Relaxed structures: P63/mmc Sr(0001) on P-62m Pd2Si(0001)

7 cells of Sr(0001) on 3 of Pd2Si(0001), with [1-540] along [1-100]; the film is strained by −1.0% and −1.0% in the plane and +0.2% along its normal. The learned potential PET-MAD placed the film on the substrate, for up to three pairs of terminations. DFT then relaxed up to 6 Å on each side of the interface, with the rest of the substrate held and the rest of the film rigid, and the same atoms of each slab alone.

The interface (Pd72Si36Sr28), relaxed in r2SCAN+rVV10:
136
Lattice="0 11.1988 0 -9.6984 -5.5994 0 0 0 38.4" pbc="T T F"
Si -6.466 0.002 6.637
Si 0 0.002 6.637
Si -3.233 5.601 6.637
Pd -7.697 -2.128 6.766
Pd -4.004 0 6.763
Pd -7.698 2.133 6.764
Pd -1.232 2.133 6.764
Pd -4.464 3.471 6.766
Pd -7.237 5.6 6.763
Pd -0.771 5.6 6.763
Pd -4.465 7.732 6.764
Pd -1.231 9.07 6.766
Si -6.466 -3.731 8.221
Si -3.232 -1.864 8.225
Si -3.234 1.868 8.221
Si -6.465 3.735 8.225
Si 0 3.735 8.225
Si -0.001 7.467 8.221
Pd -8.834 -4.1 8.413
Pd -5.6 -1.497 8.414
Pd -8.194 0.002 8.415
Pd -1.729 0.002 8.415
Pd -5.601 1.499 8.413
Pd -8.833 4.103 8.414
Pd -2.368 4.103 8.414
Pd -4.961 5.601 8.415
Pd -2.368 7.099 8.413
Pd -7.744 -2.21 10.143
Si -6.465 0 10.129
Pd -3.911 0 10.143
Si 0 0 10.129
Pd -7.745 2.211 10.144
Pd -1.28 2.211 10.144
Pd -4.511 3.389 10.143
Pd -7.144 5.6 10.143
Si -3.232 5.599 10.129
Pd -0.679 5.6 10.143
Pd -4.512 7.81 10.144
Pd -1.278 8.988 10.143
Pd -8.842 -4.116 11.852
Si -6.466 -3.733 11.852
Si -3.233 -1.866 11.852
Pd -5.609 -1.483 11.852
Pd -8.178 0 11.852
Pd -1.712 0 11.852
Pd -5.609 1.483 11.852
Si -3.233 1.867 11.852
Si -6.466 3.733 11.852
Si 0 3.733 11.852
Pd -8.842 4.116 11.852
Pd -2.377 4.116 11.852
Pd -4.945 5.599 11.852
Pd -2.377 7.082 11.852
Si 0 7.466 11.852
Pd -7.737 -2.203 13.598
Si -6.466 0 13.598
Pd -3.922 0 13.598
Si 0 0 13.598
Pd -7.737 2.203 13.598
Pd -1.272 2.203 13.598
Pd -4.505 3.396 13.598
Pd -7.155 5.599 13.598
Si -3.233 5.599 13.598
Pd -0.689 5.599 13.598
Pd -4.505 7.802 13.598
Pd -1.272 8.996 13.598
Si -6.463 3.734 15.123
Si -6.466 -3.729 15.239
Si -3.221 1.865 15.241
Si -0.005 7.459 15.234
Pd -8.905 -4.098 15.311
Pd -8.165 -0.056 15.31
Pd -1.716 0.038 15.35
Si 0 3.735 15.254
Pd -2.329 4.158 15.314
Si -3.233 9.331 15.327
Pd -5.643 -1.508 15.363
Pd -5.634 1.467 15.39
Pd -8.84 4.138 15.386
Pd -4.922 5.586 15.392
Pd -2.34 7.06 15.354
Pd -7.979 1.995 17.038
Pd -4.215 3.296 17.027
Pd -7.229 5.882 17.014
Pd -3.937 -0.107 17.091
Pd -4.387 7.83 17.095
Pd -1.361 9.073 17.081
Pd -7.885 -2.208 17.189
Si -6.524 -0.114 17.169
Si -0.083 0.102 17.164
Pd -1.216 2.328 17.197
Pd -0.606 5.495 17.206
Si -3.101 5.608 17.174
Si -6.471 3.721 17.692
Pd -5.639 1.594 18.625
Pd -8.734 4.088 18.63
Pd -5.043 5.5 18.606
Si -3.236 1.907 18.71
Si -6.483 7.441 18.67
Si -9.64 1.846 18.753
Si -3.229 9.333 18.783
Pd -5.633 -1.566 18.879
Pd -1.764 0.065 18.901
Pd -2.274 7.107 18.887
Pd -8.877 -4.173 19.043
Si -0.008 3.745 18.959
Pd -8.084 -0.006 19.083
Pd -2.42 4.191 19.075
Sr -6.507 3.676 20.835
Sr -4.644 0.07 21.128
Sr -4.203 7.05 21.103
Sr -0.855 9.565 21.144
Sr -7.583 -2.496 21.325
Sr -1.551 2.197 21.335
Sr -0.521 5.829 21.358
Sr -6.984 1.209 24.639
Sr -4.061 4.343 24.603
Sr -8.237 5.307 24.654
Sr -5.447 -2.755 24.954
Sr -2.734 0.37 24.962
Sr -1.385 7.658 24.984
Sr -9.66 -1.976 25.072
Sr -7.815 -3.563 28.428
Sr -5.044 -0.364 28.428
Sr -9.2 0.436 28.428
Sr -2.273 2.836 28.428
Sr -6.429 3.636 28.428
Sr -3.658 6.835 28.428
Sr -0.887 10.035 28.428
Sr -5.505 -2.765 31.886
Sr -9.661 -1.965 31.886
Sr -2.734 0.434 31.886
Sr -6.89 1.234 31.886
Sr -4.119 4.434 31.886
Sr -8.276 5.234 31.886
Sr -1.348 7.634 31.886

The strained slab of P63/mmc Sr(0001) alone (Sr28), relaxed in r2SCAN+rVV10:
28
Lattice="0 11.1988 0 -9.6984 -5.5994 0 0 0 24" pbc="T T F"
Sr -7.796 -3.573 6.782
Sr -5.025 -0.374 6.782
Sr -9.181 0.426 6.782
Sr -2.254 2.826 6.782
Sr -6.41 3.626 6.782
Sr -3.639 6.825 6.782
Sr -0.869 10.025 6.782
Sr -5.491 -2.784 10.239
Sr -9.648 -1.984 10.239
Sr -2.72 0.416 10.239
Sr -6.877 1.215 10.239
Sr -4.106 4.415 10.239
Sr -8.262 5.215 10.239
Sr -1.335 7.615 10.239
Sr -7.795 -3.577 13.76
Sr -5.024 -0.377 13.76
Sr -9.18 0.423 13.76
Sr -2.253 2.822 13.76
Sr -6.409 3.622 13.76
Sr -3.638 6.822 13.76
Sr -0.867 10.022 13.76
Sr -5.485 -2.779 17.218
Sr -9.641 -1.979 17.218
Sr -2.714 0.421 17.218
Sr -6.87 1.221 17.218
Sr -4.099 4.42 17.218
Sr -8.256 5.22 17.218
Sr -1.328 7.62 17.218

The interface (Pd72Si36Sr28), relaxed in r2SCAN+rVV10:
136
Lattice="0 11.1988 0 -9.6984 -5.5994 0 0 0 38.4" pbc="T T F"
Pd -8.812 -4.056 6.647
Pd -5.575 -1.54 6.646
Pd -8.248 -0.004 6.648
Pd -1.782 -0.004 6.648
Pd -5.579 1.543 6.647
Pd -8.808 4.059 6.646
Pd -2.342 4.059 6.646
Pd -5.015 5.595 6.648
Pd -2.346 7.143 6.647
Si -6.467 -3.732 6.917
Si -3.235 -1.866 6.942
Si -3.234 1.868 6.917
Si -6.468 3.733 6.942
Si -0.002 3.733 6.942
Si -0.002 7.467 6.917
Si -6.466 0 8.27
Si 0 0 8.27
Si -3.233 5.599 8.27
Pd -7.717 -2.179 8.378
Pd -3.952 0.008 8.377
Pd -7.731 2.173 8.376
Pd -1.265 2.173 8.376
Pd -4.484 3.42 8.378
Pd -7.185 5.607 8.377
Pd -0.719 5.607 8.377
Pd -4.498 7.773 8.376
Pd -1.252 9.019 8.378
Pd -8.848 -4.12 10.094
Pd -5.611 -1.476 10.094
Pd -8.171 0 10.095
Pd -1.705 0 10.095
Pd -5.615 1.479 10.094
Pd -8.844 4.123 10.094
Pd -2.378 4.123 10.094
Pd -4.938 5.599 10.095
Pd -2.382 7.078 10.094
Si -6.467 -3.731 10.167
Si -9.697 -1.865 10.162
Si -3.232 -1.864 10.162
Si -3.234 1.868 10.167
Si -6.464 3.735 10.162
Si -0.001 7.467 10.167
Pd -7.737 -2.203 11.834
Si -6.466 0 11.834
Pd -3.922 0 11.834
Si 0 0 11.834
Pd -7.737 2.203 11.834
Pd -1.272 2.203 11.834
Pd -4.505 3.396 11.834
Pd -7.155 5.599 11.834
Si -3.233 5.599 11.834
Pd -0.689 5.599 11.834
Pd -4.505 7.802 11.834
Pd -1.272 8.996 11.834
Pd -8.842 -4.116 13.58
Si -6.466 -3.733 13.58
Si -3.233 -1.866 13.58
Pd -5.609 -1.483 13.58
Pd -8.178 0 13.58
Pd -1.712 0 13.58
Pd -5.609 1.483 13.58
Si -3.233 1.867 13.58
Si -6.466 3.733 13.58
Si 0 3.733 13.58
Pd -8.842 4.116 13.58
Pd -2.377 4.116 13.58
Pd -4.945 5.599 13.58
Pd -2.377 7.082 13.58
Si 0 7.466 13.58
Pd -7.62 -2.239 15.291
Pd -1.341 2.1 15.337
Pd -4.437 3.323 15.315
Pd -7.176 5.467 15.338
Si -3.229 5.576 15.321
Pd -0.706 5.686 15.331
Pd -4.576 7.777 15.297
Pd -1.176 8.985 15.347
Si -6.469 0.013 15.351
Pd -3.903 0.186 15.37
Pd -7.846 2.201 15.384
Si -0.019 11.159 15.388
Si -9.674 -1.912 16.622
Si -3.193 -1.762 16.583
Pd -8.778 -4.095 16.979
Pd -2.283 4.076 17.046
Pd -4.934 5.539 16.96
Pd -2.471 7.174 17.031
Pd -5.505 -1.452 17.084
Pd -8.203 -0.152 17.078
Pd -5.724 1.518 17.065
Si -3.298 1.888 17.144
Si -0.049 7.444 17.076
Si -6.374 7.451 17.081
Si -6.585 3.71 17.181
Pd -8.983 4.14 17.259
Pd -1.727 0.068 17.36
Pd -7.923 1.986 18.716
Pd -4.441 3.47 18.698
Pd -7.138 5.557 18.68
Si -3.193 5.567 18.734
Pd -0.818 5.851 18.777
Si -6.54 -0.062 18.902
Pd -0.296 3.037 18.931
Pd -3.084 9.191 18.897
Si -9.572 -5.103 18.985
Pd -7.278 -2.403 18.962
Pd -4.162 0.445 18.977
Pd -4.875 7.204 19.194
Sr -0.568 8.89 20.282
Sr -2.209 1.765 20.73
Sr -6.138 2.596 20.967
Sr -8.902 -0.606 21.093
Sr -4.908 -1.559 21.206
Sr -7.546 6.701 21.31
Sr -3.402 5.824 21.665
Sr -2.489 -0.826 24.663
Sr -8.056 4.013 24.701
Sr -9.527 -3.133 24.788
Sr -6.68 0.002 24.843
Sr -3.939 3.175 24.843
Sr -1.1 6.458 24.914
Sr -5.354 7.224 24.992
Sr -4.857 -1.569 28.377
Sr -9.013 -0.769 28.377
Sr -2.086 1.631 28.377
Sr -6.242 2.431 28.377
Sr -3.471 5.63 28.377
Sr -7.628 6.43 28.377
Sr -0.7 8.83 28.377
Sr -9.474 -3.17 31.835
Sr -2.546 -0.771 31.835
Sr -6.703 0.029 31.835
Sr -3.932 3.229 31.835
Sr -8.088 4.029 31.835
Sr -1.161 6.429 31.835
Sr -5.317 7.229 31.835
